Relaxed structures from a DFT study of cyclo[C(CH2CH3)(SiCl2)CHCHCHCH] adsorbed on Si-terminated NiSi2(111)

They can include metastable forms and reference structures, such as a clean host or a free molecule. Learned potentials proposed many of the starting structures, and made any amorphous part.

A slab (7 C, 2 Cl, 9 H, 48 Ni and 97 Si atoms), relaxed in rev-vdW-DF2 with the first 72 atoms held:
163
Lattice="13.3188 0 0 -6.6594 11.5344 0 0 0 30" pbc="T T F"
Si 2.22 0 6
Si 8.879 0 6
Si -1.11 1.922 6
Si 5.549 1.922 6
Si 2.22 3.845 6
Si 8.879 3.845 6
Si -1.11 5.767 6
Si 5.55 5.767 6
Si -4.44 7.69 6
Si 2.22 7.69 6
Si -1.11 9.612 6
Si 5.55 9.612 6
Ni 4.44 0 6.785
Ni 11.099 0 6.785
Ni 1.11 1.922 6.785
Ni 7.769 1.922 6.785
Ni -2.22 3.845 6.785
Ni 4.44 3.845 6.785
Ni 1.11 5.767 6.785
Ni 7.769 5.767 6.785
Ni -2.22 7.69 6.785
Ni 4.44 7.69 6.785
Ni -5.549 9.612 6.785
Ni 1.11 9.612 6.785
Si 0 0 7.57
Si 6.659 0 7.57
Si 3.33 1.922 7.57
Si 9.989 1.922 7.57
Si 0 3.845 7.57
Si 6.659 3.845 7.57
Si -3.33 5.767 7.57
Si 3.33 5.767 7.57
Si 0 7.69 7.57
Si 6.659 7.69 7.57
Si -3.33 9.612 7.57
Si 3.33 9.612 7.57
Si 4.44 0 9.139
Si 11.099 0 9.139
Si 1.11 1.922 9.139
Si 7.769 1.922 9.139
Si -2.22 3.845 9.139
Si 4.44 3.845 9.139
Si 1.11 5.767 9.139
Si 7.769 5.767 9.139
Si -2.22 7.69 9.139
Si 4.44 7.69 9.139
Si -5.549 9.612 9.139
Si 1.11 9.612 9.139
Ni 0 0 9.924
Ni 6.659 0 9.924
Ni 3.33 1.922 9.924
Ni 9.989 1.922 9.924
Ni 0 3.845 9.924
Ni 6.659 3.845 9.924
Ni -3.33 5.767 9.924
Ni 3.33 5.767 9.924
Ni 0 7.69 9.924
Ni 6.659 7.69 9.924
Ni -3.33 9.612 9.924
Ni 3.33 9.612 9.924
Si 2.22 0 10.709
Si 8.879 0 10.709
Si -1.11 1.922 10.709
Si 5.549 1.922 10.709
Si 2.22 3.845 10.709
Si 8.879 3.845 10.709
Si -1.11 5.767 10.709
Si 5.55 5.767 10.709
Si -4.44 7.69 10.709
Si 2.22 7.69 10.709
Si -1.11 9.612 10.709
Si 5.55 9.612 10.709
Si -0.005 0.011 12.273
Si 6.679 0.016 12.284
Si 3.339 1.93 12.283
Si 9.998 1.943 12.275
Si 0.008 3.852 12.276
Si 6.674 3.866 12.273
Si -3.33 5.774 12.289
Si 3.341 5.776 12.277
Si 0.012 7.692 12.283
Si 6.658 7.703 12.275
Si -3.334 9.615 12.284
Si 3.345 9.627 12.289
Ni 2.2 0.003 13.046
Ni 5.576 1.952 13.044
Ni -1.098 9.612 13.049
Ni 8.899 0.027 13.054
Ni -1.106 1.934 13.067
Ni 2.228 3.85 13.055
Ni 8.877 3.848 13.085
Ni -1.102 5.767 13.064
Ni 5.555 5.778 13.067
Ni 2.234 7.694 13.063
Ni 8.863 7.696 13.057
Ni 5.568 9.625 13.088
Si 4.439 0.018 13.744
Si 1.119 5.767 13.842
Si -2.231 7.694 13.814
Si 1.124 9.631 13.812
Si 11.106 0.009 13.872
Si 1.109 1.924 13.858
Si 7.774 1.921 13.896
Si 11.095 3.844 13.864
Si 4.449 3.851 13.857
Si 7.769 5.773 13.873
Si 4.455 7.697 13.864
Si -5.536 9.614 13.906
Si 5.574 1.932 15.45
Si 2.224 3.86 15.432
Si 8.903 0.016 15.463
Si -1.106 1.938 15.451
Si 8.868 3.829 15.474
Si -1.12 5.76 15.453
Si 5.554 5.782 15.451
Si 2.25 7.705 15.453
Si 8.87 7.691 15.466
Si -1.109 9.63 15.456
Si 5.588 9.625 15.479
Si -4.446 11.527 15.455
Ni 4.43 0.032 15.97
Ni 1.119 5.774 16.137
Ni -2.241 7.698 16.087
Ni 1.132 9.642 16.086
Ni 11.133 0.012 16.184
Ni 1.105 1.939 16.166
Ni 7.758 1.887 16.224
Ni 11.088 3.842 16.178
Ni 4.447 3.865 16.165
Ni 7.76 5.754 16.185
Ni 4.466 7.707 16.177
Ni -5.494 9.615 16.241
Si 3.347 1.909 16.823
Si -0.004 7.718 16.794
Si 0.032 0.006 16.922
Si 9.986 1.92 16.921
Si 6.657 3.828 16.916
Si 0.006 3.868 16.908
Si -3.32 5.803 16.91
Si 3.327 5.781 16.908
Si 6.683 7.7 16.928
Si 3.312 9.63 16.914
Si -0.095 11.456 17.027
Si -3.183 9.666 17.053
Si -0.317 8.245 19.018
C -2.704 10.013 18.986
C -0.605 11.246 18.958
C 4.9 0.621 19.23
C -2.929 11.469 19.243
H 5.002 1.702 19.348
H 2.739 0.374 19.37
C -1.2 9.883 19.448
H 0.32 11.521 19.487
H -3.369 9.343 19.556
Cl -1.424 6.699 19.897
Cl 1.543 8.198 19.968
C -1.238 9.886 21.045
H -2.22 10.281 21.347
H -1.22 8.846 21.405
H 0.857 10.405 21.461
H 6.376 0.231 21.631
C -0.158 10.682 21.775
H -0.234 10.484 22.854

A slab (7 C, 2 Cl, 9 H, 48 Ni and 97 Si atoms), relaxed in rev-vdW-DF2 with the first 72 atoms held:
163
Lattice="13.3188 0 0 -6.6594 11.5344 0 0 0 30" pbc="T T F"
Si 2.22 0 6
Si 8.879 0 6
Si -1.11 1.922 6
Si 5.549 1.922 6
Si 2.22 3.845 6
Si 8.879 3.845 6
Si -1.11 5.767 6
Si 5.55 5.767 6
Si -4.44 7.69 6
Si 2.22 7.69 6
Si -1.11 9.612 6
Si 5.55 9.612 6
Ni 4.44 0 6.785
Ni 11.099 0 6.785
Ni 1.11 1.922 6.785
Ni 7.769 1.922 6.785
Ni -2.22 3.845 6.785
Ni 4.44 3.845 6.785
Ni 1.11 5.767 6.785
Ni 7.769 5.767 6.785
Ni -2.22 7.69 6.785
Ni 4.44 7.69 6.785
Ni -5.549 9.612 6.785
Ni 1.11 9.612 6.785
Si 0 0 7.57
Si 6.659 0 7.57
Si 3.33 1.922 7.57
Si 9.989 1.922 7.57
Si 0 3.845 7.57
Si 6.659 3.845 7.57
Si -3.33 5.767 7.57
Si 3.33 5.767 7.57
Si 0 7.69 7.57
Si 6.659 7.69 7.57
Si -3.33 9.612 7.57
Si 3.33 9.612 7.57
Si 4.44 0 9.139
Si 11.099 0 9.139
Si 1.11 1.922 9.139
Si 7.769 1.922 9.139
Si -2.22 3.845 9.139
Si 4.44 3.845 9.139
Si 1.11 5.767 9.139
Si 7.769 5.767 9.139
Si -2.22 7.69 9.139
Si 4.44 7.69 9.139
Si -5.549 9.612 9.139
Si 1.11 9.612 9.139
Ni 0 0 9.924
Ni 6.659 0 9.924
Ni 3.33 1.922 9.924
Ni 9.989 1.922 9.924
Ni 0 3.845 9.924
Ni 6.659 3.845 9.924
Ni -3.33 5.767 9.924
Ni 3.33 5.767 9.924
Ni 0 7.69 9.924
Ni 6.659 7.69 9.924
Ni -3.33 9.612 9.924
Ni 3.33 9.612 9.924
Si 2.22 0 10.709
Si 8.879 0 10.709
Si -1.11 1.922 10.709
Si 5.549 1.922 10.709
Si 2.22 3.845 10.709
Si 8.879 3.845 10.709
Si -1.11 5.767 10.709
Si 5.55 5.767 10.709
Si -4.44 7.69 10.709
Si 2.22 7.69 10.709
Si -1.11 9.612 10.709
Si 5.55 9.612 10.709
Si 0.011 0.009 12.276
Si 6.659 0.006 12.289
Si 3.328 1.936 12.274
Si 10.001 1.924 12.282
Si 6.655 3.848 12.284
Si 0.014 3.861 12.289
Si -3.311 5.783 12.284
Si 3.326 5.778 12.273
Si 0.008 7.71 12.275
Si 6.669 7.697 12.283
Si -3.315 9.632 12.273
Si 3.337 9.619 12.276
Ni 8.891 3.844 13.048
Ni 5.531 5.77 13.047
Ni -4.413 7.718 13.045
Ni 2.225 0.01 13.067
Ni 8.886 0 13.064
Ni -1.095 1.928 13.062
Ni 5.533 1.929 13.057
Ni 2.237 3.858 13.086
Ni -1.091 5.795 13.054
Ni 2.224 7.701 13.067
Ni -1.113 9.615 13.086
Ni 5.558 9.618 13.054
Si 7.771 5.784 13.749
Si 11.107 0.001 13.841
Si 7.758 1.927 13.815
Si -2.206 3.865 13.812
Si 4.439 0.005 13.873
Si 1.125 1.929 13.863
Si 4.452 3.847 13.903
Si 1.116 5.777 13.872
Si -2.216 7.688 13.9
Si 4.44 7.691 13.857
Si -5.54 9.618 13.857
Si 1.106 9.61 13.865
Si 5.552 9.63 15.429
Si 2.224 0.014 15.451
Si -1.08 1.939 15.452
Si 5.538 1.923 15.465
Si 2.256 3.858 15.476
Si 8.88 3.864 15.458
Si -1.087 5.786 15.462
Si 5.546 5.758 15.457
Si -4.414 7.696 15.453
Si 2.225 7.705 15.45
Si -1.122 9.595 15.476
Si 2.206 11.527 15.454
Ni 7.764 5.795 15.976
Ni 11.105 0.01 16.137
Ni 7.745 1.93 16.089
Ni -2.197 3.878 16.085
Ni 1.136 1.94 16.176
Ni 4.49 3.847 16.237
Ni 1.143 5.781 16.182
Ni -2.232 7.653 16.233
Ni 4.436 7.706 16.164
Ni -5.543 9.633 16.164
Ni 1.098 9.608 16.178
Ni -2.23 11.52 16.185
Si 9.982 1.955 16.787
Si 6.677 7.678 16.815
Si -0.004 0.014 16.907
Si 6.668 0.035 16.913
Si 3.351 1.933 16.926
Si -0.016 3.864 16.909
Si 3.361 5.774 16.921
Si -0.003 7.686 16.922
Si -3.334 9.596 16.918
Si 3.335 9.636 16.908
Si 6.793 3.893 17.053
Si 9.899 5.684 17.054
Si 9.666 2.495 19.004
C 7.24 4.259 18.997
C 9.353 5.475 18.998
C 7.024 5.719 19.2
C 8.2 6.395 19.2
H 6.034 6.17 19.3
H 8.308 7.478 19.299
C 8.731 4.112 19.465
H 6.552 3.61 19.566
H -3.058 5.743 19.566
Cl 8.668 0.891 19.907
Cl 11.555 2.563 19.906
C 8.771 4.041 21.043
H 8.302 3.087 21.334
H 9.83 3.962 21.336
H 7.058 5.245 21.729
H 8.598 6.127 21.73
C 8.139 5.143 21.897
H 8.29 4.877 22.954

A slab (7 C, 2 Cl, 9 H, 48 Ni and 97 Si atoms), relaxed in rev-vdW-DF2 with the first 72 atoms held:
163
Lattice="13.3188 0 0 -6.6594 11.5344 0 0 0 30" pbc="T T F"
Si 2.22 0 6
Si 8.879 0 6
Si -1.11 1.922 6
Si 5.549 1.922 6
Si 2.22 3.845 6
Si 8.879 3.845 6
Si -1.11 5.767 6
Si 5.55 5.767 6
Si -4.44 7.69 6
Si 2.22 7.69 6
Si -1.11 9.612 6
Si 5.55 9.612 6
Ni 4.44 0 6.785
Ni 11.099 0 6.785
Ni 1.11 1.922 6.785
Ni 7.769 1.922 6.785
Ni -2.22 3.845 6.785
Ni 4.44 3.845 6.785
Ni 1.11 5.767 6.785
Ni 7.769 5.767 6.785
Ni -2.22 7.69 6.785
Ni 4.44 7.69 6.785
Ni -5.549 9.612 6.785
Ni 1.11 9.612 6.785
Si 0 0 7.57
Si 6.659 0 7.57
Si 3.33 1.922 7.57
Si 9.989 1.922 7.57
Si 0 3.845 7.57
Si 6.659 3.845 7.57
Si -3.33 5.767 7.57
Si 3.33 5.767 7.57
Si 0 7.69 7.57
Si 6.659 7.69 7.57
Si -3.33 9.612 7.57
Si 3.33 9.612 7.57
Si 4.44 0 9.139
Si 11.099 0 9.139
Si 1.11 1.922 9.139
Si 7.769 1.922 9.139
Si -2.22 3.845 9.139
Si 4.44 3.845 9.139
Si 1.11 5.767 9.139
Si 7.769 5.767 9.139
Si -2.22 7.69 9.139
Si 4.44 7.69 9.139
Si -5.549 9.612 9.139
Si 1.11 9.612 9.139
Ni 0 0 9.924
Ni 6.659 0 9.924
Ni 3.33 1.922 9.924
Ni 9.989 1.922 9.924
Ni 0 3.845 9.924
Ni 6.659 3.845 9.924
Ni -3.33 5.767 9.924
Ni 3.33 5.767 9.924
Ni 0 7.69 9.924
Ni 6.659 7.69 9.924
Ni -3.33 9.612 9.924
Ni 3.33 9.612 9.924
Si 2.22 0 10.709
Si 8.879 0 10.709
Si -1.11 1.922 10.709
Si 5.549 1.922 10.709
Si 2.22 3.845 10.709
Si 8.879 3.845 10.709
Si -1.11 5.767 10.709
Si 5.55 5.767 10.709
Si -4.44 7.69 10.709
Si 2.22 7.69 10.709
Si -1.11 9.612 10.709
Si 5.55 9.612 10.709
Si 0.013 0.008 12.272
Si 6.659 0.014 12.28
Si 3.341 1.924 12.281
Si 9.989 1.935 12.272
Si 0.003 3.85 12.286
Si 6.659 3.851 12.273
Si -3.335 5.777 12.281
Si 3.341 5.777 12.284
Si 0.002 7.705 12.284
Si 6.673 7.697 12.28
Si -3.323 9.617 12.273
Si 3.342 9.633 12.279
Ni 8.878 0.02 13.059
Ni 5.551 1.935 13.085
Ni 12.207 1.918 13.058
Ni 2.235 3.84 13.06
Ni 8.87 3.849 13.06
Ni -1.122 5.778 13.059
Ni 5.564 5.77 13.062
Ni -4.428 7.698 13.085
Ni 2.235 7.717 13.053
Ni -1.115 9.626 13.063
Ni 5.57 9.623 13.056
Ni -4.431 11.531 13.063
Si 1.117 5.78 13.739
Si 1.115 1.918 13.828
Si 11.092 3.846 13.823
Si 4.453 7.694 13.829
Si 1.105 9.624 13.837
Si 4.442 0.002 13.87
Si 7.766 1.93 13.865
Si 4.446 3.86 13.886
Si 7.771 5.771 13.867
Si -2.208 7.703 13.891
Si -5.54 9.615 13.865
Si 4.436 11.528 13.853
Si 8.869 0.023 15.435
Si 12.198 1.903 15.438
Si 8.868 3.849 15.439
Si 5.577 9.617 15.431
Si -4.428 11.532 15.444
Si 5.535 1.951 15.472
Si 2.232 3.846 15.466
Si -1.113 5.779 15.467
Si 5.559 5.775 15.466
Si -4.406 7.695 15.47
Si 2.222 7.698 15.462
Si -1.107 9.623 15.469
Ni 1.114 5.775 15.979
Ni 1.113 1.909 16.116
Ni 11.083 3.839 16.107
Ni 4.453 7.693 16.115
Ni 1.104 9.621 16.129
Ni 4.438 0.019 16.182
Ni 7.758 1.937 16.18
Ni 4.425 3.888 16.211
Ni 7.787 5.775 16.178
Ni -2.17 7.698 16.22
Ni -5.529 9.611 16.18
Ni 4.436 11.527 16.168
Si 0.007 3.859 16.793
Si 3.327 9.604 16.83
Si 0.01 0.012 16.898
Si 3.319 1.943 16.924
Si 9.994 1.937 16.898
Si 6.647 3.866 16.92
Si -3.31 5.767 16.908
Si 6.647 7.694 16.899
Si -3.304 9.611 16.922
Si 0.009 11.525 16.902
Si 3.234 5.828 17.005
Si 0.107 7.63 17.037
C 2.796 6.183 18.926
Si 0.316 4.487 19.014
C 0.677 7.398 18.955
C 3.013 7.649 19.163
C 1.839 8.322 19.173
H 3.999 8.092 19.306
H 1.726 9.395 19.325
C 1.325 6.046 19.438
H 3.496 5.538 19.477
H -0.213 7.655 19.553
Cl -1.575 4.839 19.843
Cl 1.131 2.865 20.043
C 1.329 6.114 21.03
H 1.214 7.172 21.313
H 0.426 5.611 21.41
H 2.793 4.532 21.46
H 3.44 6.188 21.599
C 2.551 5.561 21.76
H 2.35 5.551 22.841

A slab (7 C, 2 Cl, 9 H, 48 Ni and 97 Si atoms), relaxed in rev-vdW-DF2 with the first 72 atoms held:
163
Lattice="13.3188 0 0 -6.6594 11.5344 0 0 0 30" pbc="T T F"
Si 2.22 0 6
Si 8.879 0 6
Si -1.11 1.922 6
Si 5.549 1.922 6
Si 2.22 3.845 6
Si 8.879 3.845 6
Si -1.11 5.767 6
Si 5.55 5.767 6
Si -4.44 7.69 6
Si 2.22 7.69 6
Si -1.11 9.612 6
Si 5.55 9.612 6
Ni 4.44 0 6.785
Ni 11.099 0 6.785
Ni 1.11 1.922 6.785
Ni 7.769 1.922 6.785
Ni -2.22 3.845 6.785
Ni 4.44 3.845 6.785
Ni 1.11 5.767 6.785
Ni 7.769 5.767 6.785
Ni -2.22 7.69 6.785
Ni 4.44 7.69 6.785
Ni -5.549 9.612 6.785
Ni 1.11 9.612 6.785
Si 0 0 7.57
Si 6.659 0 7.57
Si 3.33 1.922 7.57
Si 9.989 1.922 7.57
Si 0 3.845 7.57
Si 6.659 3.845 7.57
Si -3.33 5.767 7.57
Si 3.33 5.767 7.57
Si 0 7.69 7.57
Si 6.659 7.69 7.57
Si -3.33 9.612 7.57
Si 3.33 9.612 7.57
Si 4.44 0 9.139
Si 11.099 0 9.139
Si 1.11 1.922 9.139
Si 7.769 1.922 9.139
Si -2.22 3.845 9.139
Si 4.44 3.845 9.139
Si 1.11 5.767 9.139
Si 7.769 5.767 9.139
Si -2.22 7.69 9.139
Si 4.44 7.69 9.139
Si -5.549 9.612 9.139
Si 1.11 9.612 9.139
Ni 0 0 9.924
Ni 6.659 0 9.924
Ni 3.33 1.922 9.924
Ni 9.989 1.922 9.924
Ni 0 3.845 9.924
Ni 6.659 3.845 9.924
Ni -3.33 5.767 9.924
Ni 3.33 5.767 9.924
Ni 0 7.69 9.924
Ni 6.659 7.69 9.924
Ni -3.33 9.612 9.924
Ni 3.33 9.612 9.924
Si 2.22 0 10.709
Si 8.879 0 10.709
Si -1.11 1.922 10.709
Si 5.549 1.922 10.709
Si 2.22 3.845 10.709
Si 8.879 3.845 10.709
Si -1.11 5.767 10.709
Si 5.55 5.767 10.709
Si -4.44 7.69 10.709
Si 2.22 7.69 10.709
Si -1.11 9.612 10.709
Si 5.55 9.612 10.709
Si 0.007 0.007 12.276
Si 6.674 0.021 12.273
Si 3.34 1.931 12.277
Si 9.989 1.928 12.289
Si 0.012 3.847 12.283
Si 6.658 3.858 12.275
Si 3.344 5.782 12.289
Si 9.984 5.77 12.284
Si 0.019 7.706 12.284
Si 6.654 7.7 12.273
Si -3.321 9.62 12.283
Si 3.338 9.632 12.276
Ni -1.098 5.767 13.049
Ni 8.859 7.692 13.046
Ni -1.084 9.641 13.044
Ni 2.228 0.005 13.055
Ni 8.876 0.003 13.085
Ni -1.103 1.922 13.064
Ni 5.555 1.933 13.067
Ni 2.234 3.849 13.063
Ni 8.863 3.851 13.056
Ni 5.568 5.78 13.088
Ni 2.239 7.716 13.055
Ni 5.553 9.623 13.067
Si -2.22 7.707 13.745
Si 1.118 1.922 13.842
Si 11.087 3.849 13.814
Si 1.124 5.786 13.813
Si 4.449 0.006 13.857
Si 7.768 1.927 13.873
Si 4.455 3.852 13.864
Si 7.782 5.769 13.906
Si 4.446 7.698 13.873
Si -5.551 9.613 13.858
Si 1.114 9.61 13.897
Si 4.435 11.533 13.864
Si 2.223 0.015 15.432
Si -1.087 9.621 15.45
Si 5.553 1.937 15.451
Si 12.198 1.915 15.453
Si 8.868 3.845 15.465
Si 2.249 3.86 15.454
Si -1.11 5.785 15.456
Si 5.587 5.78 15.479
Si 2.242 7.705 15.463
Si 8.871 7.682 15.455
Si 5.553 9.627 15.451
Si 2.207 11.518 15.474
Ni -2.231 7.721 15.97
Ni 1.117 1.929 16.137
Ni 11.077 3.852 16.086
Ni 1.13 5.797 16.087
Ni 4.446 0.02 16.165
Ni 7.759 1.908 16.185
Ni 4.465 3.862 16.177
Ni 7.823 5.769 16.24
Ni 4.472 7.701 16.184
Ni -5.555 9.628 16.166
Ni 1.097 9.575 16.226
Ni 4.427 11.531 16.178
Si -0.006 3.873 16.795
Si -3.313 9.598 16.822
Si 0.004 0.023 16.908
Si 3.326 1.936 16.908
Si 9.998 1.958 16.909
Si 6.681 3.855 16.927
Si 3.311 5.785 16.915
Si 6.69 7.695 16.922
Si 3.326 9.609 16.921
Si -0.003 11.517 16.916
Si -0.098 7.61 17.031
Si -3.186 5.82 17.051
Si -0.323 4.397 19.018
C -2.712 6.165 18.984
C -0.613 7.397 18.963
C -2.938 7.62 19.241
C -1.768 8.307 19.232
H -1.667 9.388 19.35
C -1.211 6.033 19.45
H -3.93 8.06 19.365
H 0.311 7.671 19.494
H 9.939 5.495 19.551
Cl -1.423 2.845 19.895
Cl 1.536 4.357 19.969
C -1.256 6.033 21.047
H -2.24 6.426 21.345
H -1.239 4.992 21.404
H 0.836 6.552 21.479
H -0.307 7.912 21.639
C -0.182 6.829 21.784
H -0.267 6.631 22.863

A slab (48 Ni and 96 Si atoms), relaxed in rev-vdW-DF2 with the first 72 atoms held:
144
Lattice="13.3188 0 0 -6.6594 11.5344 0 0 0 25" pbc="T T F"
Si 2.22 0 6
Si 8.879 0 6
Si -1.11 1.922 6
Si 5.549 1.922 6
Si 2.22 3.845 6
Si 8.879 3.845 6
Si -1.11 5.767 6
Si 5.55 5.767 6
Si -4.44 7.69 6
Si 2.22 7.69 6
Si -1.11 9.612 6
Si 5.55 9.612 6
Ni 4.44 0 6.785
Ni 11.099 0 6.785
Ni 1.11 1.922 6.785
Ni 7.769 1.922 6.785
Ni -2.22 3.845 6.785
Ni 4.44 3.845 6.785
Ni 1.11 5.767 6.785
Ni 7.769 5.767 6.785
Ni -2.22 7.69 6.785
Ni 4.44 7.69 6.785
Ni -5.549 9.612 6.785
Ni 1.11 9.612 6.785
Si 0 0 7.57
Si 6.659 0 7.57
Si 3.33 1.922 7.57
Si 9.989 1.922 7.57
Si 0 3.845 7.57
Si 6.659 3.845 7.57
Si -3.33 5.767 7.57
Si 3.33 5.767 7.57
Si 0 7.69 7.57
Si 6.659 7.69 7.57
Si -3.33 9.612 7.57
Si 3.33 9.612 7.57
Si 4.44 0 9.139
Si 11.099 0 9.139
Si 1.11 1.922 9.139
Si 7.769 1.922 9.139
Si -2.22 3.845 9.139
Si 4.44 3.845 9.139
Si 1.11 5.767 9.139
Si 7.769 5.767 9.139
Si -2.22 7.69 9.139
Si 4.44 7.69 9.139
Si -5.549 9.612 9.139
Si 1.11 9.612 9.139
Ni 0 0 9.924
Ni 6.659 0 9.924
Ni 3.33 1.922 9.924
Ni 9.989 1.922 9.924
Ni 0 3.845 9.924
Ni 6.659 3.845 9.924
Ni -3.33 5.767 9.924
Ni 3.33 5.767 9.924
Ni 0 7.69 9.924
Ni 6.659 7.69 9.924
Ni -3.33 9.612 9.924
Ni 3.33 9.612 9.924
Si 2.22 0 10.709
Si 8.879 0 10.709
Si -1.11 1.922 10.709
Si 5.549 1.922 10.709
Si 2.22 3.845 10.709
Si 8.879 3.845 10.709
Si -1.11 5.767 10.709
Si 5.55 5.767 10.709
Si -4.44 7.69 10.709
Si 2.22 7.69 10.709
Si -1.11 9.612 10.709
Si 5.55 9.612 10.709
Si 0.004 0.007 12.276
Si 6.664 0.007 12.275
Si 3.333 1.931 12.275
Si 9.993 1.93 12.276
Si 0.004 3.851 12.275
Si 6.663 3.852 12.275
Si -3.326 5.775 12.275
Si 3.333 5.775 12.275
Si 0.004 7.697 12.275
Si 6.663 7.696 12.275
Si -3.326 9.62 12.275
Si 3.334 9.62 12.276
Ni 2.223 0.007 13.069
Ni 8.882 0.006 13.07
Ni -1.107 1.927 13.07
Ni 5.552 1.928 13.069
Ni 2.222 3.851 13.069
Ni 8.881 3.851 13.069
Ni -1.107 5.772 13.069
Ni 5.551 5.772 13.069
Ni -4.438 7.695 13.068
Ni 2.222 7.697 13.07
Ni -1.107 9.617 13.068
Ni 5.553 9.616 13.069
Si 4.441 0.002 13.854
Si 11.1 0.001 13.855
Si 1.111 1.925 13.854
Si 7.77 1.926 13.854
Si -2.219 3.846 13.854
Si 4.44 3.846 13.854
Si 1.111 5.771 13.854
Si 7.769 5.77 13.854
Si -2.219 7.691 13.853
Si 4.44 7.692 13.854
Si -5.548 9.615 13.854
Si 1.111 9.616 13.854
Si 2.222 0.005 15.446
Si 8.882 0.006 15.446
Si -1.107 1.928 15.447
Si 5.552 1.928 15.446
Si 2.222 3.85 15.446
Si 8.881 3.85 15.446
Si -1.107 5.773 15.446
Si 5.552 5.772 15.446
Si -4.437 7.695 15.445
Si 2.222 7.695 15.446
Si -1.107 9.618 15.446
Si 5.552 9.618 15.446
Ni 4.442 0.006 16.164
Ni 11.102 0.005 16.165
Ni 1.112 1.927 16.164
Ni 7.771 1.928 16.163
Ni 4.442 3.849 16.163
Ni -2.217 3.851 16.164
Ni 1.112 5.773 16.165
Ni 7.772 5.772 16.164
Ni -2.217 7.694 16.162
Ni 4.442 7.695 16.164
Ni -5.546 9.617 16.164
Ni 1.113 9.618 16.164
Si 0.003 0.005 16.896
Si 6.662 0.006 16.895
Si 3.332 1.928 16.895
Si 9.992 1.928 16.896
Si 0.003 3.851 16.896
Si 6.662 3.85 16.895
Si -3.327 5.773 16.895
Si 3.332 5.773 16.896
Si 0.003 7.695 16.895
Si 6.662 7.695 16.895
Si -3.327 9.617 16.895
Si 3.333 9.618 16.896
